Relaxed structures from a DFT study of the Σ59 (553)[1-10] symmetric tilt grain boundary in diamond-cubic Ge

They can include metastable forms and reference structures, such as a clean host or a free molecule. Learned potentials proposed many of the starting structures, and made any amorphous part.

One form of the boundary (Ge84), relaxed in r2SCAN:
84
Lattice="4.014 0 0 2.007 15.4161 0 0 0 31.1719" pbc="T T T"
Ge 3.011 0.937 0.187
Ge 1.004 4.358 0.719
Ge 3.011 15 0.709
Ge 3.011 3.09 1.377
Ge 3.011 7.743 1.468
Ge 1.004 6.449 1.978
Ge 5.018 11.018 2.356
Ge 3.011 9.745 2.946
Ge 3.011 14.457 3.115
Ge 5.018 13.097 3.653
Ge 3.011 2.581 3.791
Ge 1.004 1.247 4.234
Ge 1.004 5.945 4.349
Ge 3.011 4.72 5.04
Ge 3.011 9.204 5.39
Ge 5.018 7.899 5.832
Ge 5.018 12.457 6.057
Ge 1.004 0.563 6.534
Ge 3.011 11.218 6.822
Ge 5.018 14.665 7
Ge 3.011 5.22 7.485
Ge 1.004 6.588 7.909
Ge 1.004 2.012 8.484
Ge 3.011 3.292 8.917
Ge 3.011 10.927 9.431
Ge 5.018 14.375 9.395
Ge 1.004 0.155 10.028
Ge 5.018 12.123 10.244
Ge 1.004 7.404 10.257
Ge 3.011 8.762 10.736
Ge 3.011 4.018 11.253
Ge 1.004 5.362 11.693
Ge 1.004 0.732 12.325
Ge 3.011 2.047 12.735
Ge 5.018 12.657 12.682
Ge 3.011 9.259 13.235
Ge 3.011 13.942 13.365
Ge 5.018 10.538 13.888
Ge 1.004 5.884 14.102
Ge 3.011 7.185 14.62
Ge 3.011 2.567 15.09
Ge 1.004 3.882 15.556
Ge 3.011 14.479 15.773
Ge 3.011 0.417 16.295
Ge 5.018 11.058 16.305
Ge 3.011 12.326 16.963
Ge 3.011 7.673 17.054
Ge 5.018 8.967 17.564
Ge 1.004 4.398 17.942
Ge 3.011 5.671 18.532
Ge 3.011 0.959 18.701
Ge 1.004 2.32 19.239
Ge 3.011 12.835 19.377
Ge 5.018 14.169 19.82
Ge 5.018 9.471 19.935
Ge 3.011 10.697 20.625
Ge 3.011 6.212 20.976
Ge 1.004 7.517 21.418
Ge 1.004 2.959 21.643
Ge 5.018 14.853 22.12
Ge 3.011 4.198 22.408
Ge 1.004 0.751 22.586
Ge 3.011 10.196 23.071
Ge 5.018 8.828 23.495
Ge 5.018 13.404 24.07
Ge 3.011 12.124 24.503
Ge 1.004 1.041 24.981
Ge 3.011 4.489 25.017
Ge 5.018 15.261 25.614
Ge 1.004 3.293 25.83
Ge 5.018 8.012 25.843
Ge 3.011 6.655 26.322
Ge 3.011 11.398 26.839
Ge 5.018 10.054 27.279
Ge 5.018 14.684 27.911
Ge 1.004 2.76 28.268
Ge 3.011 13.369 28.321
Ge 3.011 6.157 28.821
Ge 3.011 1.475 28.951
Ge 1.004 4.878 29.474
Ge 5.018 9.532 29.687
Ge 3.011 8.232 30.206
Ge 3.011 12.849 30.676
Ge 5.018 11.534 31.142

One form of the boundary (Ge88), relaxed in r2SCAN:
88
Lattice="4.014 0 0 2.007 15.4161 0 0 0 32.9022" pbc="T T T"
Ge 3.011 0.67 0.187
Ge 3.011 14.762 0.699
Ge 1.004 3.993 0.865
Ge 3.011 7.55 1.425
Ge 3.011 2.746 1.534
Ge 1.004 6.201 1.892
Ge 5.018 10.915 2.222
Ge 3.011 9.611 2.744
Ge 3.011 14.268 3.154
Ge 5.018 12.935 3.679
Ge 3.011 2.265 3.973
Ge 1.004 5.655 4.242
Ge 1.004 0.956 4.51
Ge 3.011 4.483 5.07
Ge 3.011 9.024 5.099
Ge 1.004 7.702 5.512
Ge 5.018 12.34 6.109
Ge 3.011 10.984 6.56
Ge 1.004 0.398 6.923
Ge 5.018 14.446 7.418
Ge 3.011 5.13 7.533
Ge 1.004 6.538 7.634
Ge 3.011 9.814 8.715
Ge 1.004 2.014 8.874
Ge 5.018 8.422 9.109
Ge 3.011 3.384 9.278
Ge 5.018 14.355 9.899
Ge 1.004 0.201 10.509
Ge 3.011 11.028 10.812
Ge 5.018 12.328 11.226
Ge 5.018 7.834 11.491
Ge 3.011 4.192 11.733
Ge 3.011 9.034 12.198
Ge 1.004 5.52 12.353
Ge 1.004 0.869 12.852
Ge 3.011 2.208 13.279
Ge 5.018 12.951 13.605
Ge 3.011 14.233 14.214
Ge 3.011 9.571 14.519
Ge 1.004 6.039 14.835
Ge 5.018 10.903 14.952
Ge 3.011 7.331 15.49
Ge 3.011 2.701 15.719
Ge 1.004 4.001 16.252
Ge 3.011 14.746 16.638
Ge 3.011 0.654 17.15
Ge 5.018 11.423 17.316
Ge 3.011 7.867 17.876
Ge 3.011 12.67 17.985
Ge 5.018 9.215 18.343
Ge 1.004 4.501 18.673
Ge 3.011 5.805 19.195
Ge 3.011 1.148 19.605
Ge 1.004 2.481 20.13
Ge 3.011 13.151 20.424
Ge 5.018 9.761 20.693
Ge 5.018 14.46 20.961
Ge 3.011 6.392 21.55
Ge 3.011 10.933 21.521
Ge 5.018 7.714 21.963
Ge 1.004 3.076 22.56
Ge 3.011 4.432 23.011
Ge 5.018 15.018 23.374
Ge 1.004 0.97 23.869
Ge 3.011 10.286 23.984
Ge 5.018 8.878 24.085
Ge 3.011 5.602 25.166
Ge 5.018 13.402 25.325
Ge 1.004 6.994 25.56
Ge 3.011 12.032 25.73
Ge 1.004 1.061 26.35
Ge 5.018 15.215 26.96
Ge 3.011 4.388 27.263
Ge 1.004 3.088 27.677
Ge 1.004 7.582 27.942
Ge 3.011 11.224 28.184
Ge 3.011 6.382 28.649
Ge 5.018 9.896 28.804
Ge 5.018 14.547 29.303
Ge 3.011 13.208 29.73
Ge 1.004 2.465 30.056
Ge 3.011 1.183 30.666
Ge 3.011 5.845 30.97
Ge 5.018 9.377 31.286
Ge 1.004 4.513 31.403
Ge 3.011 8.085 31.941
Ge 3.011 12.715 32.171
Ge 5.018 11.416 32.703

One form of the boundary (Ge84), relaxed in r2SCAN:
84
Lattice="4.014 0 0 2.007 15.4161 0 0 0 31.4402" pbc="T T T"
Ge 3.011 1.452 0.076
Ge 5.018 12.056 0.083
Ge 1.004 0.128 0.48
Ge 1.004 4.851 0.864
Ge 3.011 3.534 1.4
Ge 3.011 8.249 1.649
Ge 1.004 6.925 2.152
Ge 5.018 11.533 2.582
Ge 3.011 15.016 2.797
Ge 3.011 10.211 3.206
Ge 5.018 13.824 3.499
Ge 3.011 2.916 3.779
Ge 1.004 1.608 4.176
Ge 1.004 6.244 4.49
Ge 3.011 4.967 5.08
Ge 3.011 9.403 5.671
Ge 5.018 14.411 5.88
Ge 5.018 8.044 6.126
Ge 1.004 0.39 6.272
Ge 3.011 11.127 7.428
Ge 5.018 12.538 7.36
Ge 3.011 5.065 7.567
Ge 1.004 6.432 8.089
Ge 1.004 1.574 8.425
Ge 3.011 2.946 8.857
Ge 5.018 13.696 9.488
Ge 3.011 10.437 9.874
Ge 3.011 15.029 9.9
Ge 1.004 6.966 10.521
Ge 5.018 11.597 10.682
Ge 3.011 8.267 11.084
Ge 3.011 3.541 11.282
Ge 1.004 4.86 11.859
Ge 1.004 0.195 12.264
Ge 3.011 1.541 12.734
Ge 5.018 12.13 13.008
Ge 3.011 13.448 13.447
Ge 3.011 8.749 13.558
Ge 5.018 10.019 14.204
Ge 1.004 5.36 14.33
Ge 3.011 6.66 14.905
Ge 3.011 2.077 15.139
Ge 1.004 3.36 15.803
Ge 3.011 13.965 15.797
Ge 5.018 15.289 16.2
Ge 5.018 10.565 16.584
Ge 3.011 11.882 17.12
Ge 3.011 7.167 17.369
Ge 5.018 8.491 17.872
Ge 1.004 3.883 18.302
Ge 3.011 0.4 18.517
Ge 3.011 5.205 18.927
Ge 1.004 1.593 19.219
Ge 3.011 12.5 19.499
Ge 5.018 13.809 19.896
Ge 5.018 9.172 20.21
Ge 3.011 10.449 20.8
Ge 3.011 6.013 21.392
Ge 1.004 1.005 21.6
Ge 1.004 7.372 21.846
Ge 5.018 15.026 21.992
Ge 1.004 2.878 23.08
Ge 3.011 4.289 23.148
Ge 3.011 10.351 23.287
Ge 5.018 8.984 23.809
Ge 5.018 13.842 24.146
Ge 3.011 12.47 24.578
Ge 1.004 1.72 25.208
Ge 3.011 0.387 25.62
Ge 3.011 4.98 25.594
Ge 5.018 8.45 26.242
Ge 1.004 3.819 26.402
Ge 3.011 7.149 26.804
Ge 3.011 11.875 27.003
Ge 5.018 10.556 27.579
Ge 5.018 15.221 27.984
Ge 3.011 13.875 28.454
Ge 1.004 3.286 28.728
Ge 3.011 1.968 29.168
Ge 3.011 6.667 29.278
Ge 1.004 5.397 29.924
Ge 5.018 10.056 30.05
Ge 3.011 8.756 30.625
Ge 3.011 13.339 30.859

The cleaved cell (Ge84, net moment 0.3 μB), relaxed in r2SCAN with forces of up to 0.24 eV/Å left:
84
Lattice="4.014 0 0 2.007 15.4161 0 0 0 44.1719" pbc="T T F"
Ge 1.005 2.06 6.936
Ge 1.005 7.05 7.031
Ge 3.012 5.624 7.308
Ge 3.012 3.246 7.89
Ge 3.012 10.684 8.382
Ge 1.005 0.218 8.663
Ge 5.019 14.208 8.72
Ge 5.019 11.872 9.337
Ge 1.005 7.425 9.515
Ge 3.012 8.807 10.036
Ge 3.012 4.038 10.249
Ge 1.005 5.341 10.838
Ge 1.005 0.674 11.135
Ge 3.012 1.996 11.656
Ge 5.019 12.691 11.74
Ge 3.012 13.969 12.392
Ge 3.012 9.25 12.457
Ge 5.019 10.561 13.02
Ge 1.005 5.866 13.226
Ge 3.012 7.158 13.782
Ge 3.012 2.511 14.061
Ge 1.005 3.82 14.595
Ge 3.012 14.502 14.811
Ge 3.012 0.414 15.354
Ge 5.019 11.087 15.417
Ge 3.012 12.351 16.044
Ge 3.012 7.658 16.182
Ge 5.019 8.967 16.659
Ge 1.005 4.348 16.997
Ge 3.012 5.626 17.608
Ge 3.012 0.957 17.766
Ge 1.005 2.297 18.326
Ge 3.012 12.843 18.46
Ge 5.019 14.171 18.897
Ge 5.019 9.465 19.028
Ge 3.012 10.692 19.716
Ge 3.012 6.177 20.048
Ge 1.005 7.486 20.486
Ge 1.005 2.936 20.731
Ge 5.019 14.836 21.206
Ge 3.012 4.175 21.494
Ge 1.005 0.73 21.676
Ge 3.012 10.168 22.153
Ge 5.019 8.801 22.573
Ge 5.019 13.368 23.15
Ge 3.012 12.093 23.594
Ge 1.005 1.022 24.068
Ge 3.012 4.473 24.088
Ge 5.019 15.232 24.685
Ge 1.005 3.283 24.905
Ge 5.019 7.99 24.933
Ge 3.012 6.634 25.411
Ge 3.012 11.375 25.935
Ge 5.019 10.03 26.385
Ge 5.019 14.678 26.988
Ge 1.005 2.763 27.34
Ge 3.012 13.366 27.396
Ge 3.012 6.134 27.912
Ge 3.012 1.485 28.005
Ge 1.005 4.87 28.589
Ge 5.019 9.508 28.808
Ge 3.012 8.193 29.323
Ge 3.012 12.867 29.754
Ge 5.019 11.556 30.22
Ge 3.012 0.957 30.394
Ge 3.012 15.046 30.925
Ge 1.005 4.331 31.019
Ge 3.012 3.05 31.674
Ge 3.012 7.678 31.759
Ge 1.005 6.397 32.378
Ge 5.019 11.079 32.618
Ge 3.012 9.756 33.12
Ge 3.012 14.533 33.316
Ge 5.019 13.216 33.9
Ge 3.012 2.623 34.105
Ge 1.005 1.22 34.619
Ge 1.005 5.639 34.775
Ge 5.019 7.957 35.504
Ge 3.012 9.37 35.625
Ge 3.012 4.471 35.793
Ge 5.019 12.475 36.275
Ge 5.019 14.864 36.842
Ge 1.005 0.878 37.112
Ge 3.012 11.31 37.236

The cleaved cell (Ge84, net moment 0.6 μB), relaxed in r2SCAN with forces of up to 0.13 eV/Å left:
84
Lattice="4.014 0 0 2.007 15.4161 0 0 0 44.1719" pbc="T T F"
Ge 5.019 14.696 6.737
Ge 3.012 2.307 6.852
Ge 1.005 0.664 7.647
Ge 1.005 7.369 7.923
Ge 5.019 12.481 8.244
Ge 3.012 11.013 8.322
Ge 3.012 8.582 8.898
Ge 3.012 3.822 8.966
Ge 1.005 5.298 9.415
Ge 1.005 0.706 10.097
Ge 3.012 2.017 10.641
Ge 5.019 12.711 10.756
Ge 3.012 9.254 11.31
Ge 3.012 14.024 11.344
Ge 1.005 5.776 11.883
Ge 5.019 10.551 11.927
Ge 3.012 7.075 12.532
Ge 3.012 2.517 13.013
Ge 1.005 3.847 13.461
Ge 3.012 14.502 13.762
Ge 3.012 0.417 14.293
Ge 5.019 11.066 14.319
Ge 3.012 7.609 14.966
Ge 3.012 12.332 14.952
Ge 5.019 8.913 15.5
Ge 1.005 4.353 15.866
Ge 3.012 5.624 16.473
Ge 3.012 0.942 16.692
Ge 1.005 2.294 17.214
Ge 3.012 12.825 17.359
Ge 5.019 14.147 17.808
Ge 5.019 9.421 17.88
Ge 3.012 10.653 18.573
Ge 3.012 6.173 18.918
Ge 1.005 7.47 19.374
Ge 1.005 2.928 19.617
Ge 5.019 14.827 20.104
Ge 3.012 4.167 20.367
Ge 1.005 0.718 20.569
Ge 3.012 10.159 21.022
Ge 5.019 8.798 21.454
Ge 5.019 13.361 22.044
Ge 3.012 12.086 22.474
Ge 1.005 1.003 22.96
Ge 3.012 4.467 22.96
Ge 5.019 15.218 23.59
Ge 1.005 3.275 23.772
Ge 5.019 7.994 23.814
Ge 3.012 6.637 24.283
Ge 3.012 11.374 24.82
Ge 5.019 10.038 25.273
Ge 5.019 14.651 25.892
Ge 1.005 2.758 26.201
Ge 3.012 13.342 26.328
Ge 3.012 6.154 26.781
Ge 3.012 1.478 26.865
Ge 1.005 4.876 27.425
Ge 5.019 9.535 27.699
Ge 3.012 8.224 28.195
Ge 3.012 12.83 28.696
Ge 5.019 11.524 29.218
Ge 3.012 0.945 29.25
Ge 1.005 4.37 29.845
Ge 3.012 15.04 29.813
Ge 3.012 3.073 30.453
Ge 3.012 7.765 30.633
Ge 1.005 6.46 31.13
Ge 5.019 11.01 31.637
Ge 3.012 9.696 32.24
Ge 3.012 14.517 32.21
Ge 5.019 13.21 32.818
Ge 3.012 2.582 32.857
Ge 1.005 1.251 33.412
Ge 1.005 5.972 33.509
Ge 3.012 4.677 34.092
Ge 3.012 9.233 34.714
Ge 5.019 7.773 35.186
Ge 5.019 12.554 35.233
Ge 5.019 14.979 35.842
Ge 1.005 1.029 35.93
Ge 3.012 11.326 36.169
Ge 3.012 4.649 36.539
Ge 1.005 6.291 37.318
Ge 1.005 3.248 37.435
